Relaxed structures: I41md TaP(001) on P-4m2 CdZnTe2(100) [zincblende (110)]

8 cells of TaP(001) on 3 of CdZnTe2(100), with [010] along [001]; the film is strained by +0.2% and −3.8% in the plane and +2.0% along its normal. The learned potential PET-MAD placed the film on the substrate, for up to three pairs of terminations. DFT then relaxed up to 6 Å on each side of the interface, with the rest of the substrate held and the rest of the film rigid, and the same atoms of each slab alone.

The interface (15 Cd, 40 P, 40 Ta, 30 Te and 15 Zn atoms), relaxed in r2SCAN+rVV10:
140
Lattice="0 6.3806 0 -13.2915 0 0 0 0 48" pbc="T T F"
Te -11.08 4.465 6.663
Te -6.65 4.465 6.663
Te -2.219 4.465 6.663
Cd -8.865 5.92 7.382
Cd -4.434 5.92 7.382
Cd -0.004 5.92 7.382
Te -8.864 1.747 9.028
Te -4.434 1.747 9.028
Te -0.003 1.747 9.028
Zn -11.079 3.23 8.969
Zn -6.648 3.23 8.969
Zn -2.218 3.23 8.969
Cd -8.861 0 11.232
Cd -4.431 0 11.232
Cd 0 0 11.232
Te -11.076 4.653 11.232
Te -6.646 4.653 11.232
Te -2.215 4.653 11.232
Te -8.861 1.727 13.447
Te -4.431 1.727 13.447
Te 0 1.727 13.447
Zn -11.076 3.19 13.447
Zn -6.646 3.19 13.447
Zn -2.215 3.19 13.447
Cd -8.861 0 15.663
Cd -4.431 0 15.663
Cd 0 0 15.663
Te -11.076 4.653 15.663
Te -6.646 4.653 15.663
Te -2.215 4.653 15.663
Te -8.861 1.727 17.878
Te -4.431 1.727 17.878
Te 0 1.727 17.878
Zn -11.076 3.19 17.878
Zn -6.646 3.19 17.878
Zn -2.215 3.19 17.878
Cd -8.861 0 20.093
Cd -4.431 0 20.093
Cd 0 0 20.093
Te -11.076 4.653 20.093
Te -6.646 4.653 20.093
Te -2.215 4.653 20.093
Te -8.816 1.711 22.329
Te -4.4 1.742 22.277
Te -13.246 1.769 22.264
Zn -11.027 3.191 22.292
Zn -6.605 3.199 22.3
Zn -2.182 3.177 22.29
Cd -4.439 6.226 24.297
Cd -13.182 6.3 24.296
Cd -8.727 6.245 24.43
Te -10.998 4.572 24.537
Te -2.117 4.652 24.457
Te -6.564 4.477 24.61
Te -3.612 1.34 26.641
Te -12.413 1.246 26.901
Te -8.485 1.264 26.971
Zn -11.923 4.425 27.119
Zn -2.041 4.377 27.131
Zn -5.535 4.458 27.209
Ta -10.404 6.153 28.848
Ta -10.4 2.847 28.871
Ta -3.731 2.946 28.892
Ta -3.723 6.042 28.869
Ta -7.065 2.931 28.977
Ta -0.349 2.933 28.969
Ta -0.351 6.048 28.967
Ta -7.071 6.051 28.975
P -5.388 1.298 29.82
P -2.05 1.3 29.813
P -8.778 4.492 29.823
P -8.729 1.306 29.941
P -11.981 4.497 29.921
P -5.377 4.494 29.897
P -2.058 4.495 29.881
P -12.017 1.305 29.955
Ta -12.02 2.907 31.839
Ta -8.711 2.909 31.813
Ta -5.379 2.893 31.794
Ta -2.06 2.894 31.788
Ta -12.02 6.084 31.84
Ta -8.71 6.081 31.812
Ta -5.378 6.095 31.797
Ta -2.061 6.095 31.79
P -10.36 1.304 32.81
P -7.044 1.304 32.791
P -3.718 1.305 32.783
P -0.402 1.305 32.795
P -10.359 4.495 32.808
P -7.04 4.495 32.789
P -3.718 4.493 32.787
P -0.407 4.495 32.798
Ta -12.027 1.304 34.686
Ta -8.704 1.304 34.686
Ta -5.381 1.304 34.686
Ta -2.058 1.304 34.686
Ta -12.027 4.494 34.686
Ta -8.704 4.494 34.686
Ta -5.381 4.494 34.686
Ta -2.058 4.494 34.686
P -10.364 2.9 35.67
P -7.041 2.9 35.67
P -3.719 2.9 35.67
P -0.396 2.9 35.67
P -10.364 6.09 35.67
P -7.041 6.09 35.67
P -3.719 6.09 35.67
P -0.396 6.09 35.67
Ta -10.36 1.303 37.577
Ta -7.037 1.303 37.577
Ta -3.714 1.303 37.577
Ta -0.391 1.303 37.577
Ta -10.36 4.493 37.577
Ta -7.037 4.493 37.577
Ta -3.714 4.493 37.577
Ta -0.391 4.493 37.577
P -12.021 2.898 38.564
P -8.699 2.898 38.564
P -5.376 2.898 38.564
P -2.053 2.898 38.564
P -12.021 6.088 38.564
P -8.699 6.088 38.564
P -5.376 6.088 38.564
P -2.053 6.088 38.564
Ta -10.357 2.892 40.493
Ta -7.035 2.892 40.493
Ta -3.712 2.892 40.493
Ta -0.389 2.892 40.493
Ta -10.357 6.082 40.493
Ta -7.035 6.082 40.493
Ta -3.712 6.082 40.493
Ta -0.389 6.082 40.493
P -12.022 1.299 41.459
P -8.699 1.299 41.459
P -5.376 1.299 41.459
P -2.053 1.299 41.459
P -12.022 4.489 41.459
P -8.699 4.489 41.459
P -5.376 4.489 41.459
P -2.053 4.489 41.459

The strained slab of I41md TaP(001) alone (40 P and 40 Ta atoms), relaxed in r2SCAN+rVV10:
80
Lattice="0 6.3806 0 -13.2915 0 0 0 0 25.6" pbc="T T F"
Ta -10.326 2.889 6.525
Ta -7.003 2.889 6.525
Ta -3.68 2.889 6.525
Ta -0.357 2.889 6.525
Ta -10.326 6.079 6.525
Ta -7.003 6.079 6.525
Ta -3.68 6.079 6.525
Ta -0.357 6.079 6.525
P -11.987 1.294 7.38
P -8.664 1.294 7.38
P -5.341 1.294 7.38
P -2.018 1.294 7.38
P -11.987 4.484 7.38
P -8.664 4.484 7.38
P -5.341 4.484 7.38
P -2.018 4.484 7.38
Ta -11.987 2.889 9.321
Ta -8.664 2.889 9.321
Ta -5.341 2.889 9.321
Ta -2.019 2.889 9.321
Ta -11.987 6.079 9.321
Ta -8.664 6.079 9.321
Ta -5.341 6.079 9.321
Ta -2.019 6.079 9.321
P -10.326 1.294 10.307
P -7.003 1.294 10.307
P -3.68 1.294 10.307
P -0.357 1.294 10.307
P -10.326 4.484 10.307
P -7.003 4.484 10.307
P -3.68 4.484 10.307
P -0.357 4.484 10.307
Ta -11.987 1.294 12.191
Ta -8.664 1.294 12.191
Ta -5.341 1.294 12.191
Ta -2.019 1.294 12.191
Ta -11.987 4.484 12.191
Ta -8.664 4.484 12.191
Ta -5.341 4.484 12.191
Ta -2.019 4.484 12.191
P -10.325 2.89 13.174
P -7.002 2.89 13.174
P -3.679 2.89 13.174
P -0.356 2.89 13.174
P -10.325 6.08 13.174
P -7.002 6.08 13.174
P -3.679 6.08 13.174
P -0.356 6.08 13.174
Ta -10.32 1.293 15.082
Ta -6.997 1.293 15.082
Ta -3.675 1.293 15.082
Ta -0.352 1.293 15.082
Ta -10.32 4.483 15.082
Ta -6.997 4.483 15.082
Ta -3.675 4.483 15.082
Ta -0.352 4.483 15.082
P -11.982 2.888 16.069
P -8.659 2.888 16.069
P -5.336 2.888 16.069
P -2.013 2.888 16.069
P -11.982 6.078 16.069
P -8.659 6.078 16.069
P -5.336 6.078 16.069
P -2.013 6.078 16.069
Ta -10.318 2.881 17.998
Ta -6.995 2.881 17.998
Ta -3.672 2.881 17.998
Ta -0.349 2.881 17.998
Ta -10.318 6.072 17.998
Ta -6.995 6.072 17.998
Ta -3.672 6.072 17.998
Ta -0.349 6.072 17.998
P -11.982 1.289 18.964
P -8.659 1.289 18.964
P -5.337 1.289 18.964
P -2.014 1.289 18.964
P -11.982 4.479 18.964
P -8.659 4.479 18.964
P -5.337 4.479 18.964
P -2.014 4.479 18.964
